KCaTi2O6 (P4/mmm)

This crystal was built from KCaNb2O6 (Cmmm; itself a constructed crystal) by replacing Nb by Ti.

How was it computed?
VASP relaxed the cell in r2SCAN, with PBE PAW potentials (O, K_sv, Ca_sv, Ti_sv), a 520 eV cutoff, Gaussian smearing of 0.1 eV. A copy was also relaxed with the machine-learned potential SevenNet-0 and GAM (VASP).

Computing times, on virtual CPUs of a shared Intel Xeon server
Method | k-points | One run
r2SCAN (VASP) | 6×6×8 | 3.4 min on 2 CPUs
GAM (VASP) | 6×6×8 | 3.8 min on 1 CPU
SevenNet-0 | n/a | under 1 s on 1 CPU
One run is the wall time to compute the 10-atom cell from scratch, at fixed geometry with those k-points, plus any analysis of its bands, orbitals and charges, which differs between methods.

A machine-learned potential finds that this structure, once disturbed, distorts and gains at least 41 meV per atom. GAM is a nonseparable gradient functional of the Minnesota family, made for molecules, including those with transition metals. The density of states is a broadened average over interpolated bands, and can be 20% or more from the value at the Fermi level itself.

Where are the atoms?
The crystal is tetragonal (P4/mmm). Its primitive cell in JSON:
{"lattice_angstrom": [[-3.8982, 0.0, 3.8982], [3.8982, 0.0, 3.8982], [0.0, 3.8784, 0.0]], "species": ["O", "O", "O", "O", "O", "O", "K", "Ca", "Ti", "Ti"], "fractional": [[0.0, 0.5, 0.0], [0.5, 0.0, 0.0], [0.2599, 0.2599, 0.5], [0.7401, 0.7401, 0.5], [0.7401, 0.2599, 0.5], [0.2599, 0.7401, 0.5], [0.0, 0.0, 0.0], [0.5, 0.5, 0.0], [0.0, 0.5, 0.5], [0.5, 0.0, 0.5]]}

What is known of its stability?
At 0 K, SevenNet-0 finds it unstable, with imaginary vibration at the zone centre (down to 142i cm⁻¹).

What does the calculation predict?
Formation energy (eV/atom): r2SCAN gives −2.973, SevenNet-0 gives −2.714
Volume per atom (Å³): r2SCAN gives 11.79, SevenNet-0 gives 12.08, GAM gives 12.19
Density of states at E_F (states/eV per atom): r2SCAN gives 0.44, GAM gives 0.48

It has no band gap in r2SCAN, and the states at the Fermi level are mainly O p.